Relaxed structures: Fm-3m VH2(111) on P312 SrGeTeO6(0001)

6 cells of VH2(111) on 2 of SrGeTeO6(0001), with [1-21] along [2-1-10]; the film is strained by −1.1% and −1.1% in the plane and +0.5% along its normal. The learned potential PET-MAD placed the film on the substrate, for up to three pairs of terminations. DFT then relaxed up to 6 Å on each side of the interface, with the rest of the substrate held and the rest of the film rigid, and the same atoms of each slab alone.

The interface (8 Ge, 48 H, 48 O, 8 Sr, 8 Te and 24 V atoms), relaxed in r2SCAN+rVV10:
144
Lattice="-2.5336 4.3884 0 -7.6009 -4.3884 0 0 0 46.08" pbc="T T F"
Sr -10.077 -0.023 7.059
O -9.118 -1.751 8.214
O -7.127 -0.027 8.184
O -4.064 1.725 8.227
O -6.67 -2.678 8.257
O -4.068 -1.63 8.267
O -1.886 -0.025 8.288
Ge -7.582 -1.424 9.349
Te -7.565 1.483 9.297
Ge -5.075 2.885 9.311
Te -2.56 1.442 9.371
O -8.542 -2.694 10.408
O -6.032 -1.638 10.394
O -3.134 -0.051 10.429
O -8.235 0.005 10.401
O -5.984 1.631 10.412
O -3.509 2.743 10.432
Sr -7.599 -4.38 12.049
Sr -5.067 -0.01 12.047
O -6.648 -2.711 13.671
O -9.159 -1.664 13.671
O -4.092 -1.664 13.671
O -6.996 -0.013 13.671
O -1.929 -0.013 13.671
O -4.114 1.677 13.671
Te -5.067 -2.926 14.746
Ge -7.601 -1.463 14.746
Ge -2.534 -1.463 14.746
Te -2.534 1.463 14.746
O -8.554 -2.711 15.821
O -6.043 -1.664 15.821
O -8.206 -0.013 15.821
O -3.139 -0.013 15.821
O -6.02 1.677 15.821
O -3.509 2.724 15.821
Sr -5.067 0 17.444
Sr 0 0 17.444
O -6.648 -2.711 19.068
O -9.159 -1.664 19.068
O -4.092 -1.664 19.068
O -6.996 -0.013 19.068
O -1.929 -0.013 19.068
O -4.114 1.677 19.068
Te -5.067 -2.926 20.143
Ge -7.601 -1.463 20.143
Ge -2.534 -1.463 20.143
Te -2.534 1.463 20.143
O -8.554 -2.711 21.218
O -6.043 -1.664 21.218
O -8.206 -0.013 21.218
O -3.139 -0.013 21.218
O -6.02 1.677 21.218
O -3.509 2.724 21.218
Sr -5.059 -0.005 22.851
Sr -0.013 0.003 22.851
O -6.675 -2.701 24.474
O -4.084 -1.672 24.495
O -9.184 -1.627 24.494
O -6.984 -0.025 24.478
O -1.92 -0.014 24.503
O -4.115 1.645 24.507
Te -7.636 1.441 25.536
Ge -7.641 -1.462 25.591
Te -2.506 1.48 25.605
Ge -5.034 2.923 25.553
O -8.531 -2.714 26.64
O -6.054 -1.664 26.619
O -3.107 -0.044 26.647
O -8.138 -0.005 26.675
O -6.09 1.767 26.683
O -3.58 2.621 26.712
Sr -5.074 0.044 27.819
H -7.346 -2.9 30.209
H -4.839 -1.39 30.24
H -7.318 0.038 30.212
H -2.3 0.029 30.212
H -4.841 1.481 30.241
H -2.284 2.942 30.208
V -5.665 -2.893 31.044
V -8.191 -1.436 31.03
V -0.594 0.021 31.029
V -3.137 -1.416 31.063
V -5.682 0.045 31.119
V -3.128 1.492 31.054
H -6.512 -1.437 31.621
H -9.039 0.026 31.589
H -3.98 0.04 31.637
H -6.52 1.516 31.629
H -1.435 1.489 31.592
H -3.978 2.954 31.601
H -5.673 -2.883 32.804
H -8.204 -1.425 32.791
H -3.139 -1.417 32.818
H -0.602 0.038 32.788
H -3.137 1.503 32.807
H -5.671 0.045 32.858
V -6.521 -1.427 33.441
V -9.048 0.037 33.419
V -6.521 1.51 33.448
V -1.446 1.501 33.42
V -3.979 2.966 33.429
V -3.976 0.043 33.452
H -7.361 -2.894 34.047
H -2.289 2.963 34.046
H -4.831 -1.418 34.056
H -7.364 0.039 34.053
H -2.283 0.041 34.051
H -4.826 1.508 34.055
H -6.52 -1.413 35.253
H -9.054 0.05 35.253
H -3.987 0.05 35.253
H -6.521 1.512 35.253
H -1.453 1.512 35.253
H -3.987 2.975 35.253
V -7.366 -2.875 35.861
V -4.832 -1.412 35.861
V -7.366 0.051 35.861
V -2.299 0.051 35.861
V -4.832 1.514 35.861
V -2.299 2.976 35.861
H -5.676 -2.877 36.483
H -8.209 -1.414 36.483
H -3.142 -1.414 36.483
H -5.676 0.049 36.483
H -0.609 0.049 36.483
H -3.142 1.512 36.483
H -7.367 -2.883 37.679
H -4.834 -1.42 37.679
H -7.367 0.043 37.679
H -2.3 0.043 37.679
H -4.834 1.506 37.679
H -2.3 2.968 37.679
V -5.676 -2.882 38.223
V -8.21 -1.419 38.223
V -3.143 -1.419 38.223
V -5.676 0.044 38.223
V -0.609 0.043 38.223
V -3.143 1.506 38.223
H -6.519 -1.421 39.01
H -9.053 0.042 39.01
H -3.986 0.042 39.01
H -6.519 1.505 39.01
H -1.452 1.505 39.01
H -3.986 2.968 39.01

The strained slab of Fm-3m VH2(111) alone (48 H and 24 V atoms), relaxed in r2SCAN+rVV10:
72
Lattice="-2.5336 4.3884 0 -7.6009 -4.3884 0 0 0 22.4" pbc="T T F"
H -7.35 -2.898 6.772
H -4.816 -1.435 6.772
H -7.35 0.028 6.772
H -2.282 0.028 6.772
H -4.816 1.491 6.772
H -2.282 2.953 6.772
V -5.66 -2.898 7.611
V -8.194 -1.435 7.611
V -3.127 -1.435 7.611
V -5.66 0.028 7.611
V -0.593 0.027 7.611
V -3.127 1.491 7.611
H -6.505 -1.435 8.163
H -9.039 0.027 8.163
H -3.971 0.028 8.163
H -6.505 1.49 8.163
H -1.438 1.49 8.163
H -3.971 2.953 8.163
H -5.665 -2.89 9.363
H -8.198 -1.427 9.362
H -3.131 -1.427 9.363
H -5.665 0.036 9.363
H -0.598 0.036 9.362
H -3.131 1.498 9.362
V -6.508 -1.428 9.984
V -9.042 0.034 9.984
V -3.975 0.034 9.984
V -6.508 1.497 9.984
V -1.441 1.497 9.984
V -3.975 2.96 9.984
H -7.352 -2.892 10.599
H -4.819 -1.429 10.599
H -7.353 0.034 10.599
H -2.285 0.034 10.599
H -4.819 1.496 10.599
H -2.285 2.959 10.599
H -6.513 -1.42 11.8
H -9.046 0.042 11.8
H -3.979 0.042 11.8
H -6.513 1.505 11.8
H -1.446 1.505 11.8
H -3.979 2.968 11.8
V -7.358 -2.882 12.408
V -4.825 -1.419 12.408
V -7.358 0.044 12.408
V -2.291 0.044 12.408
V -4.825 1.506 12.408
V -2.291 2.969 12.408
H -5.668 -2.884 13.03
H -8.202 -1.421 13.03
H -3.135 -1.421 13.03
H -5.668 0.042 13.03
H -0.601 0.042 13.03
H -3.135 1.504 13.03
H -7.36 -2.89 14.226
H -4.826 -1.427 14.226
H -7.36 0.036 14.226
H -2.292 0.036 14.226
H -4.826 1.498 14.226
H -2.292 2.961 14.226
V -5.669 -2.889 14.77
V -8.203 -1.426 14.77
V -3.135 -1.426 14.77
V -5.669 0.036 14.77
V -0.602 0.036 14.77
V -3.135 1.499 14.77
H -6.512 -1.428 15.557
H -9.045 0.035 15.557
H -3.978 0.035 15.557
H -6.512 1.497 15.557
H -1.445 1.498 15.557
H -3.978 2.96 15.557
